Relaxed structures from a DFT study of gaseous CHClI; name: chloroiodomethyl radical

They can include metastable forms and fragments. An ion may have rearranged or come apart. Learned potentials proposed many of the starting structures.

The neutral form of CHClI (1 C, 1 Cl, 1 H and 1 I atoms, doublet), relaxed in ωB97X-D3(BJ):
4
pbc="F F F"
C -0.011 -0.054 -0.22
H 0.508 -0.661 -0.946
Cl 0.136 1.623 -0.353
I -0.634 -0.907 1.519

The cation of CHClI (1 C, 1 Cl, 1 H and 1 I atoms, charge +1, singlet), relaxed in ωB97X-D3(BJ):
4
pbc="F F F"
C 0.06 -0.024 -0.147
H 0.397 -0.64 -0.98
Cl 0.154 1.584 -0.345
I -0.611 -0.92 1.472

The anion of CHClI (1 C, 1 Cl, 1 H and 1 I atoms, charge -1, singlet), relaxed in ωB97X-D3(BJ):
4
pbc="F F F"
C -0.373 -0.054 -0.507
H 0.582 -0.486 -0.849
Cl 0.209 1.668 -0.118
I -0.417 -1.128 1.474
